Relaxed structures: F-43m BeSe(110) on P42/nmc ZrO2(100)

1 cell of BeSe(110) on 1 of ZrO2(100), with [1-10] along [010]; the film is strained by +0.9% and −1.4% in the plane and +0.1% along its normal. The learned potential PET-MAD placed the film on the substrate, for up to three pairs of terminations. DFT then relaxed up to 6 Å on each side of the interface, with the rest of the substrate held and the rest of the film rigid, and the same atoms of each slab alone.

The interface (10 Be, 22 O, 10 Se and 11 Zr atoms), relaxed in r2SCAN+rVV10:
53
Lattice="3.5958 0 0 0 5.2012 0 0 0 50.4" pbc="T T F"
O 1.797 0.977 6.981
O 1.797 3.428 7.036
Zr 0 2.107 7.321
Zr 1.799 4.759 8.586
O 0.001 0.749 8.84
O 3.594 3.389 8.873
O 1.795 4.185 10.65
O 1.799 1.598 10.805
Zr 0.003 2.546 10.807
Zr 1.798 0 12.492
O 0 1.041 12.492
O 0 3.642 12.492
O 1.798 1.559 14.29
Zr 0 2.601 14.29
O 1.798 4.16 14.29
Zr 1.798 0 16.088
O 0 1.041 16.088
O 0 3.642 16.088
O 1.798 1.559 17.886
Zr 0 2.601 17.886
O 1.798 4.16 17.886
Zr 1.798 0 19.684
O 0 1.041 19.684
O 0 3.642 19.684
O 1.798 1.575 21.425
Zr 0 2.566 21.431
O 1.798 4.168 21.493
O 0 0.941 23.204
O 3.595 3.607 23.297
Zr 1.798 5.048 23.395
O 1.798 1.45 24.753
Zr 0.001 2.354 24.901
O 1.797 3.921 25.33
Be 1.797 4.623 26.762
Se 3.595 0.692 27.102
Se 1.796 3.308 28.722
Be 3.594 2.014 28.861
Se 3.594 0.696 30.63
Be 1.796 4.594 30.577
Be 3.593 1.998 32.418
Se 1.796 3.307 32.417
Se 3.594 0.707 34.241
Be 1.795 4.599 34.242
Be 3.593 1.998 36.066
Se 1.796 3.307 36.065
Se 3.594 0.707 37.889
Be 1.795 4.599 37.89
Be 3.595 2.005 39.688
Se 1.797 3.316 39.709
Se 0 0.702 41.515
Be 1.798 4.591 41.578
Be 3.594 2.373 42.897
Se 1.797 3.389 43.452

The strained slab of F-43m BeSe(110) alone (10 Be and 10 Se atoms), relaxed in r2SCAN+rVV10:
20
Lattice="3.5958 0 0 0 5.2012 0 0 0 30.24" pbc="T T F"
Se 3.591 0.757 6.813
Be 1.793 4.931 7.36
Be 3.591 1.969 8.684
Se 1.793 3.278 8.754
Se 3.591 0.694 10.557
Be 1.793 4.582 10.583
Be 3.59 1.974 12.384
Se 1.793 3.283 12.384
Se 3.591 0.683 14.208
Be 1.792 4.575 14.208
Be 3.59 1.974 16.032
Se 1.793 3.283 16.032
Se 3.591 0.683 17.855
Be 1.792 4.575 17.856
Be 3.592 1.981 19.654
Se 1.794 3.292 19.675
Se 3.593 0.678 21.481
Be 1.795 4.567 21.544
Be 3.591 2.349 22.864
Se 1.794 3.365 23.419
